Relaxed structures: amorphous Mg27Sn25Zn25Al23 oxide

A learned potential made each cell by melting and quenching, and DFT then relaxed it at 0 K.

A cell of the glass, with its volume free (Al10Mg12O60Sn11Zn11), relaxed in r2SCAN+rVV10:
104
Lattice="10.6269 0 0 0 10.6269 0 0 0 10.6269" pbc="T T T"
O 9.07 1.843 0.235
O 0.4 6.514 0.41
O 1.016 0.31 0.454
Al 2.204 6.367 0.629
Al 3.158 3.42 0.716
Mg 7.037 5.409 0.748
O 6.625 10.128 0.737
O 9.325 9.3 1.032
O 8.66 4.187 1.061
O 1.579 2.812 1.26
Mg 7.061 8.325 1.264
O 6.479 1.807 1.53
O 3.695 7.043 1.49
O 1.725 8.782 1.605
O 4.226 0.106 1.668
Zn 9.683 5.692 1.655
Mg 8.455 2.403 2.127
O 8.035 6.854 2.07
Sn 0.228 10.121 2.111
O 3.841 3.305 2.321
O 5.88 5.083 2.263
O 2.104 5.504 2.417
Mg 3.707 8.813 2.408
Al 5.988 0.329 2.465
Zn 5.761 3.227 2.582
Zn 4.057 5.492 2.754
Mg 3.167 1.525 2.936
O 5.657 8.415 2.852
O 9.681 0.97 3.051
Zn 1.376 7.41 3.071
O 10.446 6.201 3.401
Mg 6.547 6.448 3.44
Zn 9.074 7.625 3.545
O 1.456 0.448 3.61
O 10.099 3.473 3.559
O 10.48 8.907 3.703
O 7.198 10.394 3.682
O 4.938 1.067 3.838
O 7.387 2.563 3.936
Sn 1.097 4.639 3.882
Al 0.283 1.866 4.052
O 2.646 8.515 4.143
O 1.846 2.749 4.439
Al 6.295 9.056 4.361
O 7.788 5.37 4.642
O 4.819 6.105 4.728
O 7.506 7.877 4.769
Mg 8.736 0.256 4.88
Sn 8.597 3.649 5.137
Sn 1.159 9.552 5.185
O 1.724 5.739 5.343
Sn 5.953 1.761 5.401
O 4.405 3.23 5.385
Zn 3.73 7.618 5.499
O 5.077 9.228 5.557
O 9.918 2.026 5.655
Al 7.946 6.592 5.887
Sn 2.913 2.101 6.211
Sn 5.391 4.887 6.233
O 9.998 9.969 6.161
O 7.381 0.678 6.317
O 1.874 0.394 6.416
O 6.829 3.411 6.359
O 9.97 4.622 6.401
Al 0.457 6.392 6.406
O 9.477 7.161 6.399
O 1.327 8.035 6.481
O 4.585 1.035 6.864
O 6.722 6.189 7.047
O 1.887 3.43 7.253
Sn 10.514 3.03 7.52
O 3.706 8.032 7.456
Mg 8.868 8.779 7.545
Sn 4.969 9.628 7.528
O 4.489 4.536 7.941
Mg 0.308 10.531 7.858
Al 7.814 1.026 8.003
O 6.758 8.909 7.993
O 1.198 6.144 8.066
O 8.659 2.567 8.227
Al 2.048 7.81 8.162
Zn 2.668 4.82 8.461
O 0.734 1.585 8.646
O 8.967 10.467 8.65
Mg 7.067 7.063 8.767
O 0.955 9.036 8.943
O 6.419 1.38 9.045
Mg 5.595 3.294 8.996
O 9.007 7.325 9.081
Mg 10.328 5.882 9.311
O 4.125 10.053 9.418
O 10.301 3.931 9.479
O 7.052 4.331 9.696
O 2.736 7.464 9.83
Al 8.528 3.42 9.958
O 4.19 2.483 10.234
Zn 10.24 8.297 10.279
O 2.789 4.866 10.427
Zn 4.531 7.333 10.355
Zn 2.311 9.538 10.375
Sn 5.19 0.749 10.54
Sn 0.417 2.106 10.511
O 6.32 7.092 10.522
Zn 8.37 10.607 10.531

A cell of the glass, with its volume free (Al10Mg11O59Sn11Zn11), relaxed in r2SCAN+rVV10:
102
Lattice="10.6411 0 0 0 10.6411 0 0 0 10.6411" pbc="T T T"
Al 6.823 3.832 0.037
Zn 3.753 10.121 0.03
O 6.954 2.072 0.078
O 5.257 4.677 0.056
Mg 2.538 6.942 0.241
Sn 0.464 10.086 0.29
O 10.492 5.448 0.405
Zn 10.599 2.699 0.549
O 7.89 5.11 0.486
O 5.579 10.327 0.675
Zn 8.343 0.671 0.75
O 4.021 2.26 0.846
O 9.712 8.772 0.954
O 3.68 8.316 1.188
O 10.173 0.926 1.314
O 3.187 5.366 1.339
O 2.201 10.535 1.26
O 1.652 3.089 1.372
Al 9.253 5.083 1.544
Sn 5.665 1.502 1.637
Mg 5.647 8.438 1.605
O 6.381 3.536 2.09
Sn 5.073 5.109 2.083
O 9.569 3.452 2.176
O 1.24 7.247 2.166
Mg 2.74 1.597 2.329
O 7.448 0.966 2.479
Sn 2.409 8.903 2.665
O 5.903 6.785 2.759
O 9.104 6.097 2.923
Zn 7.944 2.894 3.082
Mg 0.688 3.394 3.107
Zn 2.358 5.798 3.205
Mg 10.336 0.589 3.28
O 4.547 1.317 3.26
Sn 10.117 7.807 3.261
O 0.523 9.513 3.285
O 5.495 9.315 3.438
O 1.248 1.656 3.849
O 4.148 4.754 3.833
Zn 7.446 10.051 3.797
O 8.285 8.377 3.87
O 3.219 7.51 4.032
Mg 7.532 6.575 4.072
O 2.909 10.228 4.092
O 1.234 4.698 4.317
Al 4.939 7.915 4.418
Al 4.661 0.023 4.504
O 8.961 0.569 4.571
O 7.87 3.41 4.955
O 0.32 7.353 5.072
O 6.27 0.346 5.421
O 5.737 6.63 5.361
Al 4.609 5.207 5.463
Sn 1.852 0.646 5.567
Sn 7.77 1.599 5.693
Mg 2.124 7.904 5.684
O 4.57 9.071 5.779
Al 1.545 4.46 5.99
O 8.343 6.221 5.987
O 3.819 1.003 6.079
O 3.02 5.552 6.309
O 5.447 4.019 6.447
Zn 7.342 4.66 6.456
O 2.038 2.863 6.602
O 0.162 1.009 6.652
O 1.916 9.572 6.725
Sn 10.086 6.93 6.865
Mg 7.198 7.715 6.898
O 0.352 4.959 7.233
O 9.021 8.599 7.277
Sn 4.871 10.344 7.336
Mg 3.996 2.656 7.424
O 8.319 1.496 7.519
O 1.47 7.252 7.542
Mg 9.432 10.435 7.865
Al 2.705 5.874 8.113
O 6.202 9.061 8.058
O 5.538 1.405 8.189
Sn 0.889 2.027 8.209
O 6.591 6.343 8.199
Zn 5.6 4.727 8.419
Al 2.218 8.72 8.355
O 3.755 4.384 8.565
O 3.491 9.931 8.792
Al 7.163 1.765 8.877
O 7.152 3.615 8.861
O 9.586 6.4 8.88
O 3.477 7.277 8.924
Zn 5.306 7.537 9.109
O 0.277 0.301 9.167
O 2.553 2.198 9.23
Al 0.051 4.999 9.214
O 10.385 3.236 9.347
O 8.144 0.212 9.539
O 1.779 5.343 9.575
Mg 7.765 6.456 9.741
Zn 6.873 9.541 9.892
O 1.33 8.471 9.973
Sn 3.051 3.755 10.51
Zn 10.368 7.323 10.533
O 6.586 7.798 10.607

A cell of the glass, with its volume free (Al10Mg12O57Sn10Zn10), relaxed in r2SCAN+rVV10:
99
Lattice="10.5036 0 0 0 10.5036 0 0 0 10.5036" pbc="T T T"
Sn 3.741 7.775 0.057
O 9.681 9.209 0.321
O 6.027 4.705 0.35
Sn 4.999 1.038 0.692
O 3.639 2.568 0.764
Al 7.293 3.658 0.787
O 3.437 5.849 0.764
Sn 1.424 5.266 0.867
Zn 9.305 7.363 0.92
O 7.297 7.691 0.878
O 1.675 0.869 1.055
O 6.388 10.236 1.376
O 9.314 1.428 1.483
O 6.461 2.321 1.628
Mg 0.051 10.377 1.594
O 1.055 3.473 1.739
Mg 2.84 9.876 1.908
O 8.404 4.289 2.021
O 4.3 8.156 2.013
Mg 2.487 2.144 2.395
O 1.596 6.375 2.54
Mg 7.526 0.894 2.727
Sn 6.318 8.549 2.657
O 3.954 0.798 2.762
Sn 9.951 2.945 2.823
Zn 3.563 6.268 2.754
O 9.488 7.122 2.836
O 1.106 9.206 2.752
Zn 5.538 3.296 3.034
Al 0.615 7.578 3.372
O 7.857 9.565 3.418
O 4.415 4.676 3.523
Sn 8.348 5.651 3.637
O 6.543 6.728 3.599
O 1.172 1.86 3.887
O 9.947 4.473 4.027
O 8.77 1.871 4.096
O 6.103 1.716 4.21
Zn 1.109 10.347 4.421
O 6.865 4.377 4.468
O 5.341 9.261 4.506
Al 5.4 5.693 4.65
O 3.853 6.849 4.696
Sn 4.509 0.665 4.85
O 1.055 7.571 5.058
O 2.885 9.9 5.07
Al 3.934 8.48 5.338
Mg 8.138 9.512 5.334
Al 1.895 2.653 5.372
Sn 7.386 2.678 5.459
O 8.894 6.143 5.524
O 10.082 9.948 5.529
O 3.587 2.313 5.553
O 1.605 4.305 5.571
Zn 2.156 6.071 5.581
Mg 9.671 1.307 5.943
Mg 10.241 4.646 5.934
O 7.737 0.761 6.348
O 5.519 5.828 6.41
O 0.935 1.77 6.546
O 9.023 3.169 6.558
Zn 0.727 8.713 6.592
O 7.534 8.325 6.78
O 4.922 0.566 6.973
O 6.327 3.019 7.142
O 4.038 8.365 7.089
Sn 8.643 6.809 7.318
O 2.041 6.405 7.529
Mg 4.267 2.486 7.633
Al 6.015 4.688 7.634
Mg 3.911 6.305 7.708
Zn 5.857 8.255 7.658
O 10.071 5.35 7.816
O 1.518 9.899 8.028
Sn 6.69 0.768 8.087
Al 1.289 1.138 8.083
O 10.175 7.855 8.135
O 4.447 4.408 8.342
Mg 3.618 10.078 8.278
Zn 8.911 3.933 8.372
O 7.381 5.597 8.423
Al 0.76 6.439 8.71
O 2.836 1.601 8.752
O 6.21 9.564 9.008
O 5.018 7.066 9.234
O 8.345 0.581 9.257
O 0.358 1.789 9.442
O 5.554 1.783 9.413
Zn 0.539 9.1 9.506
O 2.01 4.049 9.894
O 1.853 7.639 9.923
O 8.431 3.209 10.023
Al 9.28 1.694 10.191
Mg 6.575 6.357 10.16
Al 2.013 2.256 10.307
Mg 4.173 4.259 10.271
O 10.388 6.067 10.37
Zn 7.648 9.491 10.377
O 3.737 9.847 10.446

A cell of the glass, with its volume free (Al10Mg11O59Sn11Zn11), relaxed in r2SCAN+rVV10:
102
Lattice="10.6814 0 0 0 10.6814 0 0 0 10.6814" pbc="T T T"
O 0.496 5.981 0.339
O 8.406 9.958 0.258
O 3.419 5.288 0.464
O 5.42 9.331 0.471
Sn 7.101 2.986 0.96
O 5.898 1.279 1.096
Sn 10.011 4.454 1.149
Al 7.626 6.682 1.141
Sn 1.752 1.702 1.263
O 7.977 4.91 1.365
Zn 2.065 6.697 1.39
Mg 6.911 10.278 1.387
O 2.767 10.578 1.498
O 0.721 8.792 1.652
Zn 9.557 9.378 1.651
O 8.99 2.61 1.767
O 0.984 3.503 1.817
O 9.034 7.471 1.98
Zn 4.814 8.448 2.032
Zn 3.715 4.404 2.166
O 3.407 2.513 2.443
O 6.448 7.367 2.357
O 0.545 0.819 2.802
O 6.458 3.051 2.906
O 8.51 10.64 2.89
Al 9.551 1.397 3.044
Sn 5.026 1.525 3.026
O 2.224 5.615 3.052
Sn 1.713 9.691 3.128
O 9.937 5.152 3.16
O 3.278 8.182 3.198
O 5.695 10.287 3.285
O 4.908 5.485 3.405
Mg 8.233 3.939 3.509
Mg 0.965 4.248 3.655
Sn 9.656 7.08 3.827
Al 6.424 6.733 4.009
O 0.481 8.387 4.334
Mg 7.398 9.859 4.282
O 2.85 0.001 4.38
O 9.31 2.552 4.357
Sn 3.428 6.456 4.441
O 7.838 7.89 4.519
Zn 5.543 4.069 4.748
O 7.246 5.22 4.667
Zn 4.401 9.517 4.749
O 4.972 2.212 4.911
O 5.144 7.6 5.058
O 0.877 3.755 5.446
O 10.584 0.835 5.771
O 9.787 6.525 5.771
Al 10.306 2.629 5.896
O 2.069 6.384 5.897
Mg 1.764 0.337 5.967
O 4.373 5.219 5.965
O 7.863 10.199 6.098
O 5.102 10.471 6.276
Zn 8.371 5.133 6.366
Mg 8.394 8.061 6.448
Al 4.697 1.53 6.537
Sn 0.82 7.786 6.519
O 2.215 9.184 6.713
Al 9.454 10.597 6.677
Mg 5.235 6.812 6.899
O 8.941 3.401 6.978
Mg 1.168 4.851 7.013
O 10.037 8.994 6.951
O 3.056 1.216 7.09
O 7.253 6.56 7.2
O 5.183 3.055 7.348
Al 4.129 4.437 7.527
Mg 6.531 10.112 7.601
O 0.498 2.503 7.673
Mg 3.708 10.005 7.653
O 0.425 6.455 8.126
O 2.565 4.237 8.227
O 5.312 8.348 8.213
O 9.251 0.536 8.351
Zn 2.208 2.129 8.536
O 4.907 5.648 8.55
O 7.923 8.947 8.454
O 5.527 0.725 8.648
Sn 9.561 2.525 8.784
Zn 6.084 2.539 8.953
Sn 6.997 7.311 9.026
Al 9.186 9.789 9.427
O 3.153 10.176 9.465
Al 10.423 6.936 9.691
O 10.617 8.723 9.682
O 7.848 2.6 9.781
Zn 4.261 8.415 9.873
O 10.482 3.788 9.999
Mg 1.904 4.373 10.132
O 8.643 6.769 10.112
Al 4.929 5.31 10.27
Zn 4.651 0.425 10.4
O 2.663 2.5 10.352
O 5.626 3.742 10.525
O 0.549 0.644 10.604
Sn 1.598 9.602 10.602
O 6.143 6.572 10.662
O 2.645 7.866 10.677

A cell of the glass, with its volume free (Al10Mg12O60Sn11Zn11), relaxed in r2SCAN+rVV10:
104
Lattice="10.6933 0 0 0 10.6933 0 0 0 10.6933" pbc="T T T"
O 5.29 4.742 0.29
Al 5.981 0.524 0.433
Zn 3.403 4.416 0.611
O 8.282 4.237 0.769
O 2.687 8.274 0.753
Mg 0.967 2.391 0.954
Zn 0.194 5.489 0.997
Sn 1.519 10.02 1
O 5.285 1.965 1.231
Mg 4.543 9.015 1.223
O 7.932 7.013 1.25
Mg 6.714 5.324 1.541
O 2.197 5.568 1.584
O 2.689 2.959 1.728
O 0.365 0.744 1.756
O 3.253 0.011 1.949
O 6.139 10.252 1.857
Al 3.785 1.663 2.086
O 0.085 3.833 2.149
O 8.489 1.678 2.187
O 0.088 7.021 2.195
Sn 2.129 7.324 2.537
O 8.963 9.494 2.492
Al 9.639 0.403 2.65
Sn 8.893 3.648 2.787
Mg 6.428 1.76 2.852
Sn 8.958 7.5 2.973
O 4.116 8.114 3.018
O 1.517 9.199 3.046
O 6.863 3.609 3.109
Mg 1.766 4.259 3.092
O 5.794 5.939 3.125
Mg 7.22 9.852 3.338
O 8.76 5.569 3.613
O 4.397 1.662 3.75
Zn 3.368 9.867 3.774
Al 5.511 7.449 3.893
O 7.125 8.098 3.993
O 2.145 6.129 4.244
Al 6.103 4.657 4.255
O 10.036 0.355 4.392
O 6.984 0.789 4.454
O 1.921 3.082 4.646
O 4.401 4.275 4.603
Mg 0.486 9.471 4.653
O 9.193 3.128 4.78
Al 3.59 2.72 4.877
O 9.882 8.001 4.921
Al 3.528 5.678 5.243
O 4.555 9.813 5.279
O 4.859 6.857 5.478
Sn 8.734 1.232 5.643
Mg 8.902 5.353 5.564
O 1.96 8.661 5.74
Zn 0.414 3.252 5.802
O 6.944 4.769 5.85
Zn 0.903 6.94 5.937
Sn 5.626 0.623 6.031
O 4.264 2.227 6.43
Al 8.892 8.558 6.367
O 7.951 10.074 6.445
O 10.663 5.177 6.468
O 8.09 7.007 6.609
Zn 3.79 8.5 6.647
O 2.906 5.141 6.741
O 7.136 1.735 6.885
O 10.171 1.902 6.865
Sn 6.364 6.303 7.195
Mg 7.004 3.508 7.453
O 10.132 9.012 7.511
Zn 1.297 9.395 7.465
O 1.869 0.62 7.609
O 1.554 3.283 7.934
Sn 3.615 3.724 7.923
O 5.281 10.597 7.86
O 1.351 7.065 7.99
O 5.016 7.45 8.004
O 5.479 4.621 8.078
Sn 0.961 5.187 8.325
Zn 7.581 0.293 8.415
O 3.054 9.129 8.533
Sn 0.416 1.604 8.638
O 8.279 3.695 8.811
Sn 3.456 0.433 8.917
Mg 5.409 9.012 9.08
O 9.409 0.644 9.239
O 4.145 2.344 9.24
O 7.455 6.296 9.315
O 2.918 5.091 9.45
Zn 9.557 9.369 9.384
Mg 1.925 7.898 9.648
O 7.523 9.15 9.555
Zn 4.754 6.157 9.693
Al 8.612 5.034 9.842
O 10.328 5.596 9.833
O 6.952 1.457 10.011
O 10.646 2.853 10.112
Zn 5.782 3.056 10.24
O 1.919 0.817 10.268
Mg 8.727 2.323 10.276
O 4.69 10.342 10.348
O 0.428 8.975 10.374
Al 7.247 7.655 10.473
O 5.482 7.723 10.684

A cell of the glass, with its volume free (Al10Mg12O60Sn11Zn11), relaxed in r2SCAN+rVV10:
104
Lattice="10.6422 0 0 0 10.6422 0 0 0 10.6422" pbc="T T T"
O 10.575 8.143 0.14
Sn 7.282 2.762 0.318
O 5.691 9.257 0.51
O 0.992 5.545 0.588
O 8.258 1.091 0.823
O 8.561 4.179 0.776
Al 5.055 0.32 0.951
Mg 2.299 1.058 1.037
O 3.409 10.082 0.983
O 4.214 1.965 1.088
Sn 7.34 7.874 1.177
O 0.528 0.077 1.287
O 3.421 6.894 1.424
O 2.558 3.661 1.905
O 6.249 3.175 2.032
Zn 10.025 8.089 1.975
Sn 4.255 8.552 2.037
O 8.648 6.645 2.148
O 8.509 9.367 2.243
Sn 9.477 0.653 2.369
Al 4.318 3.25 2.37
Mg 9.509 4.341 2.446
Sn 1.861 6.117 2.372
O 10.365 2.47 2.644
O 6.045 7.922 2.743
O 5.351 0.065 2.751
O 1.005 7.91 2.929
Mg 1.491 9.892 2.868
O 2.323 1.144 3.021
Al 1.41 2.892 3.098
O 4.671 4.86 3.069
O 0.635 4.779 3.215
Zn 6.548 4.897 3.263
Zn 6.368 1.805 3.455
O 3.283 9.307 3.7
Al 3.843 0.508 3.825
O 7.973 0.923 3.797
Mg 7.034 9.504 3.795
O 4.506 2.291 3.898
O 8.237 4.626 3.959
O 0.01 10.63 3.98
Zn 8.668 6.6 4.18
O 2.683 6.256 4.312
Al 4.243 5.476 4.651
O 1.613 2.924 4.862
O 8.254 8.273 4.975
Zn 9.983 9.148 4.965
Mg 1.185 4.861 5.11
O 5.784 6.134 5.127
Mg 2.552 8.077 5.131
Mg 0.317 1.498 5.311
O 10.067 5.908 5.49
O 3.768 0.536 5.618
O 6.423 9.898 5.643
Zn 8.041 1.287 5.742
Mg 3.434 2.531 5.702
Zn 8.841 4.369 5.815
O 3.707 4.432 5.973
O 0.845 8.436 6.055
O 9.507 2.619 6.285
O 9.088 10.429 6.361
O 6.457 2.068 6.528
Al 7.809 9.109 6.649
Al 6.347 6.184 6.749
O 3.359 7.44 6.837
Sn 5.349 0.381 6.906
O 1.315 5.17 7.031
O 0.929 1.126 7.13
Sn 0.109 6.831 7.147
O 7.69 5.123 7.171
O 6.773 7.715 7.532
Zn 0.035 9.835 7.513
Sn 3.171 5.552 7.599
O 9.314 8.201 7.59
O 4.098 1.901 7.825
Mg 6.782 3.516 7.85
O 5.229 5.437 7.908
O 6.926 10.203 8.134
Sn 10.076 2.05 8.189
O 4.324 9.711 8.198
Zn 2.448 0.775 8.28
Al 3.008 8.36 8.393
O 1.695 7.064 8.739
O 1.768 9.644 8.724
Mg 8.248 7.115 8.874
O 8.227 2.724 8.996
O 9.897 6.088 9.007
O 9.839 0.285 9.102
Sn 5.853 8.707 9.148
O 0.309 3.4 9.293
O 4.279 7.394 9.392
O 3.454 4.629 9.541
Mg 8.01 0.065 9.749
Sn 4.32 2.558 9.72
Al 5.108 5.702 9.701
O 5.883 3.873 9.835
Zn 9.412 4.407 9.773
O 2.404 1.953 9.935
O 7.864 8.694 10.031
Al 0.564 6.743 10.055
O 5.944 1.179 10.207
Zn 0.465 9.87 10.212
O 6.569 6.538 10.342
Mg 1.771 3.87 10.507
